Relaxed point defects in Ti5O2 (C2/c)

Each is one defect in a periodic cell, named by the atoms that it adds and removes. Nearby atoms may have rearranged, and its site needn't be the most stable one. Unless it was free, the lattice is the bulk crystal's, which may come from another functional.

One interstitial He atom (HeO20Ti50), relaxed in r2SCAN with the lattice free:
71
Lattice="-7.9985 2.5903 5.3884 6.5083 7.7715 0.0075 -5.0196 7.7727 -5.4064" pbc="T T T"
Ti 0.048 13.402 -5.143
O -0.805 11.676 -4.324
Ti -5.424 8.3 -4.059
O -3.536 9.088 -3.786
Ti -1.654 9.966 -3.531
Ti -1.646 15.148 -3.524
Ti -4.386 5.629 -2.965
Ti -4.384 10.807 -2.958
Ti -0.756 7.412 -2.493
Ti -7.203 9.971 -2.449
Ti -0.698 12.565 -2.446
Ti -3.435 8.227 -1.884
Ti 3.076 10.816 -1.874
Ti -3.433 13.409 -1.876
O -1.567 3.914 -1.629
O -1.558 9.117 -1.619
O -8.055 11.698 -1.63
O -1.555 14.284 -1.627
Ti 0.341 4.62 -1.352
He 0.341 6.486 -1.352
Ti -6.176 7.297 -1.358
Ti 0.339 9.898 -1.351
Ti -6.164 12.479 -1.357
O -4.287 6.52 -1.091
O 2.237 9.117 -1.084
O -4.275 11.696 -1.081
O -4.277 16.879 -1.088
Ti -2.421 5.619 -0.813
Ti -8.906 8.228 -0.842
Ti 4.115 8.224 -0.818
Ti -2.396 10.823 -0.833
Ti -8.902 13.406 -0.835
Ti -5.139 4.79 -0.267
Ti -5.126 9.97 -0.265
Ti -5.134 15.151 -0.271
Ti 1.436 7.411 -0.21
Ti -7.952 10.814 0.245
Ti -1.445 13.397 0.249
Ti -1.442 3.032 0.258
Ti -1.464 8.233 0.265
Ti 2.336 4.775 0.828
Ti -4.176 7.364 0.812
Ti -10.695 9.964 0.802
Ti 2.336 9.967 0.829
Ti -4.181 12.552 0.818
O -8.81 9.075 1.049
O -2.292 1.313 1.081
O -2.296 6.488 1.076
O -2.3 11.672 1.07
Ti -6.906 8.291 1.305
Ti -0.408 10.892 1.346
Ti -6.914 13.487 1.339
Ti -0.413 5.702 1.378
O -5.024 3.902 1.612
O 1.491 6.485 1.637
O -5.022 9.078 1.611
O -5.026 14.267 1.611
Ti -3.146 4.779 1.877
Ti -9.659 7.368 1.858
Ti -3.141 9.956 1.868
Ti -5.873 5.621 2.433
Ti 0.632 8.221 2.444
Ti -5.855 10.823 2.418
Ti -2.192 12.552 2.947
Ti -2.185 7.38 2.953
Ti -4.916 3.045 3.514
Ti -4.898 8.209 3.5
O -3.033 9.108 3.774
Ti -1.146 9.89 4.044
O -5.75 6.505 4.317
Ti -6.618 4.779 5.132

One interstitial C atom (CO20Ti50), relaxed in r2SCAN with the lattice free:
71
Lattice="-7.9976 2.5831 5.3964 6.5126 7.767 0.0061 -5.0094 7.7579 -5.4033" pbc="T T T"
Ti 0.103 13.345 -5.14
O -0.747 11.615 -4.32
Ti -5.37 8.241 -4.061
O -3.484 9.034 -3.782
Ti -1.603 9.912 -3.517
Ti -1.592 15.087 -3.538
Ti -4.341 5.566 -2.956
Ti -4.328 10.764 -2.958
Ti -0.632 7.348 -2.434
Ti -7.096 9.919 -2.449
Ti -0.648 12.501 -2.442
Ti -3.37 8.174 -1.88
Ti 3.137 10.766 -1.871
Ti -3.366 13.362 -1.881
O -1.499 3.876 -1.623
O -1.489 9.058 -1.617
O -7.996 11.633 -1.631
O -1.484 14.236 -1.619
Ti -6.109 7.299 -1.385
Ti -6.099 12.458 -1.363
Ti 0.384 4.665 -1.333
Ti 0.395 9.857 -1.339
O -4.228 6.458 -1.085
O 2.286 9.064 -1.075
O -4.209 11.658 -1.074
O -4.224 16.809 -1.077
Ti -2.347 5.594 -0.825
Ti -8.84 8.18 -0.797
Ti 4.164 8.181 -0.82
Ti -2.338 10.77 -0.826
Ti -8.845 13.343 -0.823
C -6.909 9.037 -0.604
Ti 1.433 7.336 -0.252
Ti -5.058 9.889 -0.294
Ti -5.075 4.747 -0.248
Ti -5.076 15.095 -0.248
Ti -7.909 10.728 0.241
Ti -1.4 2.999 0.251
Ti -1.393 8.176 0.262
Ti -1.398 13.342 0.269
Ti 2.383 4.736 0.827
Ti -4.106 7.319 0.819
Ti -10.636 9.911 0.817
Ti 2.385 9.915 0.821
Ti -4.126 12.5 0.824
O -2.251 1.279 1.065
O -2.244 6.44 1.076
O -8.823 9.023 1.145
O -2.243 11.616 1.077
Ti -6.853 13.412 1.343
Ti -0.355 5.664 1.35
Ti -6.868 8.264 1.352
Ti -0.351 10.831 1.351
O -4.97 3.853 1.622
O 1.532 6.452 1.625
O -4.966 9.035 1.617
O -4.964 14.203 1.626
Ti -3.094 4.737 1.877
Ti -9.598 7.31 1.878
Ti -3.093 9.913 1.881
Ti -5.831 5.581 2.439
Ti 0.675 8.166 2.451
Ti -5.828 10.763 2.453
Ti -2.141 7.329 2.954
Ti -2.127 12.501 2.96
Ti -4.891 3.003 3.519
Ti -4.873 8.172 3.516
O -2.993 9.052 3.778
Ti -1.104 9.843 4.049
O -5.716 6.47 4.319
Ti -6.564 4.744 5.137

One interstitial H atom (HO20Ti50), relaxed in r2SCAN with the lattice free:
71
Lattice="-7.9833 2.5826 5.38 6.5039 7.7705 0.0082 -5.0038 7.7607 -5.3937" pbc="T T T"
Ti 0.095 13.358 -5.136
O -0.759 11.633 -4.32
Ti -5.371 8.259 -4.056
O -3.485 9.047 -3.781
Ti -1.606 9.925 -3.529
Ti -1.597 15.099 -3.525
Ti -4.336 5.593 -2.965
Ti -4.341 10.775 -2.969
Ti -0.678 7.346 -2.456
Ti -7.151 9.922 -2.449
Ti -0.651 12.518 -2.442
Ti -3.395 8.194 -1.884
Ti 3.111 10.78 -1.871
Ti -3.388 13.368 -1.88
O -1.515 3.879 -1.63
O -1.512 9.069 -1.629
O -8.003 11.647 -1.633
O -1.507 14.242 -1.627
Ti -6.122 7.257 -1.359
Ti 0.38 9.858 -1.355
Ti -6.118 12.434 -1.358
Ti 0.374 4.652 -1.338
O -4.23 6.481 -1.087
O 2.265 9.07 -1.083
O -4.228 11.655 -1.089
O -4.221 16.833 -1.085
Ti -2.356 5.599 -0.848
Ti -8.848 8.184 -0.838
Ti 4.144 8.19 -0.826
Ti -2.353 10.778 -0.835
Ti -8.842 13.36 -0.841
H -0.45 6.429 -0.587
Ti -5.083 4.75 -0.273
Ti -5.079 9.93 -0.27
Ti -5.072 15.108 -0.266
Ti 1.426 7.361 -0.248
Ti -1.412 2.99 0.246
Ti -1.401 8.184 0.248
Ti -7.896 10.762 0.244
Ti -1.399 13.352 0.246
Ti 2.372 4.748 0.821
Ti -4.135 7.335 0.812
Ti -10.627 9.916 0.804
Ti 2.37 9.927 0.82
Ti -4.129 12.506 0.812
O -2.258 1.275 1.068
O -2.263 6.45 1.075
O -8.747 9.033 1.063
O -2.249 11.629 1.066
Ti -0.356 5.667 1.331
Ti -6.856 8.255 1.332
Ti -0.359 10.847 1.338
Ti -6.854 13.437 1.333
O -4.977 3.866 1.603
O 1.529 6.464 1.619
O -4.971 9.044 1.606
O -4.966 14.219 1.609
Ti -9.594 7.319 1.847
Ti -3.1 4.742 1.86
Ti -3.092 9.92 1.859
Ti -5.827 5.591 2.422
Ti 0.674 8.188 2.437
Ti -5.824 10.765 2.421
Ti -2.139 7.338 2.946
Ti -2.137 12.513 2.941
Ti -4.877 3.011 3.506
Ti -4.871 8.188 3.504
O -2.993 9.064 3.761
Ti -1.107 9.852 4.033
O -5.715 6.481 4.298
Ti -6.568 4.751 5.117

One interstitial B atom (BO20Ti50), relaxed in r2SCAN with the lattice free:
71
Lattice="-8.0061 2.5848 5.3971 6.5202 7.7819 0.0026 -5.0135 7.7737 -5.4074" pbc="T T T"
Ti 0.104 13.378 -5.14
O -0.747 11.64 -4.327
Ti -5.368 8.263 -4.072
O -3.482 9.051 -3.785
Ti -1.602 9.932 -3.523
Ti -1.604 15.118 -3.548
Ti -4.335 5.574 -2.956
Ti -4.319 10.789 -2.967
Ti -7.105 10.006 -2.497
Ti -0.639 7.357 -2.428
Ti -0.655 12.509 -2.448
Ti -3.369 8.187 -1.887
Ti 3.14 10.783 -1.877
Ti -3.373 13.382 -1.888
O -1.502 3.882 -1.62
O -1.492 9.075 -1.619
O -8.007 11.669 -1.635
O -1.497 14.248 -1.633
Ti -6.118 7.241 -1.411
Ti -6.103 12.484 -1.366
Ti 0.385 4.665 -1.327
Ti 0.396 9.869 -1.348
O -4.221 6.472 -1.084
O 2.287 9.078 -1.083
O -4.209 11.684 -1.082
O -4.235 16.847 -1.085
Ti -2.347 5.599 -0.825
Ti -8.874 8.168 -0.792
Ti 4.165 8.198 -0.826
Ti -2.336 10.79 -0.829
Ti -8.853 13.375 -0.83
B -6.904 9.05 -0.633
Ti 1.431 7.347 -0.259
Ti -5.006 9.914 -0.279
Ti -5.089 15.124 -0.256
Ti -5.079 4.749 -0.249
Ti -1.403 2.999 0.245
Ti -1.398 8.194 0.264
Ti -7.932 10.772 0.256
Ti -1.397 13.361 0.26
Ti 2.384 4.745 0.824
Ti -4.111 7.331 0.815
Ti -10.644 9.923 0.813
Ti 2.382 9.932 0.816
Ti -4.127 12.528 0.822
O -2.254 1.274 1.065
O -2.246 6.458 1.073
O -8.826 9.03 1.144
O -2.241 11.64 1.077
Ti -0.349 10.854 1.347
Ti -6.86 13.445 1.337
Ti -0.357 5.673 1.351
Ti -6.876 8.262 1.374
O -4.977 3.862 1.62
O 1.53 6.463 1.623
O -4.959 9.048 1.624
O -4.97 14.23 1.621
Ti -3.106 4.764 1.873
Ti -9.615 7.325 1.886
Ti -3.086 9.934 1.883
Ti -5.833 5.594 2.44
Ti 0.678 8.183 2.448
Ti -5.832 10.777 2.44
Ti -2.142 7.345 2.958
Ti -2.128 12.524 2.959
Ti -4.892 3.006 3.519
Ti -4.876 8.187 3.521
O -2.999 9.068 3.777
Ti -1.108 9.859 4.05
O -5.721 6.478 4.319
Ti -6.565 4.746 5.137

One interstitial F atom (FO20Ti50), relaxed in r2SCAN with the lattice free:
71
Lattice="-8.0147 2.6068 5.3883 6.4898 7.7519 -0.0065 -5.0399 7.7914 -5.406" pbc="T T T"
Ti 0.035 13.385 -5.162
O -0.819 11.65 -4.342
Ti -5.429 8.292 -4.06
O -3.531 9.059 -3.802
Ti -1.676 15.128 -3.564
Ti -1.653 9.929 -3.539
Ti -4.392 5.605 -2.984
Ti -4.373 10.78 -2.967
Ti -0.675 7.379 -2.535
Ti -7.215 9.97 -2.472
Ti -0.731 12.548 -2.475
Ti -3.436 8.202 -1.901
Ti 3.09 10.789 -1.903
Ti -3.448 13.381 -1.908
O -8.063 11.7 -1.656
O -1.573 14.271 -1.655
O -1.521 3.965 -1.612
O -1.532 9.07 -1.624
Ti 0.425 4.654 -1.427
Ti -6.172 7.292 -1.382
Ti 0.363 9.877 -1.383
Ti -6.159 12.46 -1.381
O -4.305 6.495 -1.102
O 2.263 9.085 -1.095
O -4.275 11.669 -1.089
O -4.301 16.853 -1.117
Ti -8.909 8.224 -0.86
Ti -8.917 13.403 -0.854
Ti -2.488 5.604 -0.827
Ti 4.151 8.209 -0.848
Ti -2.391 10.798 -0.841
F -0.465 6.42 -0.58
Ti -5.147 4.757 -0.279
Ti 1.459 7.364 -0.309
Ti -5.134 9.944 -0.285
Ti -5.164 15.12 -0.305
Ti -7.954 10.812 0.214
Ti -1.451 13.387 0.23
Ti -1.415 3.029 0.26
Ti -1.505 8.258 0.284
Ti 2.347 4.723 0.809
Ti -4.2 7.362 0.8
Ti 2.334 9.929 0.802
Ti -10.709 9.965 0.779
Ti -4.196 12.541 0.798
O -8.826 9.093 1.02
O -2.27 1.3 1.057
O -2.334 6.489 1.081
O -2.31 11.674 1.058
Ti -0.426 10.867 1.338
Ti -6.948 13.472 1.33
Ti -6.944 8.283 1.351
Ti -0.44 5.659 1.452
O -5.009 3.875 1.599
O 1.467 6.441 1.571
O -5.04 9.065 1.601
O -5.057 14.248 1.585
Ti -3.131 4.755 1.848
Ti -9.672 7.384 1.839
Ti -3.155 9.963 1.853
Ti -5.847 5.596 2.412
Ti 0.637 8.183 2.42
Ti -5.894 10.789 2.42
Ti -2.211 7.372 2.94
Ti -2.208 12.57 2.928
Ti -4.903 3.021 3.496
Ti -4.929 8.211 3.513
O -3.047 9.096 3.751
Ti -1.146 9.858 4.016
O -5.752 6.466 4.292
Ti -6.625 4.752 5.107
